Relaxed crystal structures

Ag2Au8In (C2/m), relaxed in r2SCAN:
{"group": "C2/m", "cell": {"a": 14.149, "b": 5.731, "c": 5.084, "beta": 93.29}, "sites": [["Ag", "4i", 0.3407, 0, 0.1822], ["Au", "4g", 0, 0.2564, 0], ["Au", "4i", 0.1682, 0, 0.8307], ["Au", "8j", 0.1657, 0.2527, 0.3289], ["In", "2c", 0, 0, 0.5]]}

Na3Ag2In9 (Immm), relaxed in r2SCAN:
{"group": "Immm", "cell": {"a": 4.715, "b": 11.03, "c": 13.356}, "sites": [["Na", "2a", 0, 0, 0], ["Na", "4i", 0, 0, 0.2949], ["Ag", "4h", 0, 0.1647, 0.5], ["In", "2d", 0.5, 0, 0.5], ["In", "8l", 0, 0.2878, 0.1421], ["In", "8l", 0, 0.3689, 0.3586]]}

CaAu3In3 (Pmmn), relaxed in r2SCAN:
{"group": "Pmmn", "origin": 2, "cell": {"a": 4.5, "b": 7.743, "c": 9.19}, "sites": [["Ca", "2a", 0.25, 0.25, 0.2142], ["Au", "2b", 0.25, 0.75, 0.4493], ["Au", "4e", 0.25, 0.0113, 0.9079], ["In", "2b", 0.25, 0.75, 0.1333], ["In", "4e", 0.25, 0.048, 0.616]]}

Au3In2Ga (Cmcm), relaxed in r2SCAN:
{"group": "Cmcm", "cell": {"a": 11.803, "b": 7.364, "c": 5.75}, "sites": [["Au", "4a", 0, 0, 0], ["Au", "8e", 0.3578, 0, 0], ["In", "8g", 0.1778, 0.1712, 0.25], ["Ga", "4c", 0, 0.6999, 0.25]]}

Au3In2Ga (Cmcm), relaxed in r2SCAN:
{"group": "Cmcm", "cell": {"a": 3.592, "b": 10.779, "c": 12.448}, "sites": [["Au", "4c", 0, 0.3956, 0.25], ["Au", "8f", 0, 0.4071, 0.5976], ["Ga", "4c", 0, 0.1549, 0.25], ["In", "8f", 0, 0.1448, 0.5768]]}

Ag2Au9In (C2/m), relaxed in r2SCAN:
{"group": "C2/m", "cell": {"a": 14.344, "b": 5.842, "c": 5.087, "beta": 90.32}, "sites": [["Ag", "4i", 0.332, 0, 0.166], ["Au", "4g", 0, 0.2525, 0], ["Au", "4i", 0.1672, 0, 0.8331], ["Au", "8j", 0.1673, 0.251, 0.3329], ["Au", "2d", 0, 0.5, 0.5], ["In", "2c", 0, 0, 0.5]]}

Zr6AgIn (Pm-3), relaxed in r2SCAN:
{"group": "Pm-3", "cell": {"a": 5.588}, "sites": [["Zr", "6f", 0.247, 0, 0.5], ["Ag", "1a", 0, 0, 0], ["In", "1b", 0.5, 0.5, 0.5]]}

Zr6AgIn (Fm-3m), relaxed in r2SCAN:
{"group": "Fm-3m", "cell": {"a": 8.868}, "sites": [["Zr", "24d", 0, 0.25, 0.25], ["Ag", "4a", 0, 0, 0], ["In", "4b", 0.5, 0.5, 0.5]]}

Zr3Ag (Pm-3m), relaxed in r2SCAN:
{"group": "Pm-3m", "cell": {"a": 4.398}, "sites": [["Zr", "3c", 0, 0.5, 0.5], ["Ag", "1a", 0, 0, 0]]}

Zr6AgIn (I-4m2), relaxed in r2SCAN:
{"group": "I-4m2", "cell": {"a": 6.27, "c": 8.863}, "sites": [["Zr", "4e", 0, 0, 0.2413], ["Zr", "8g", 0.2543, 0.2543, 0], ["Ag", "2c", 0, 0.5, 0.25], ["In", "2d", 0, 0.5, 0.75]]}
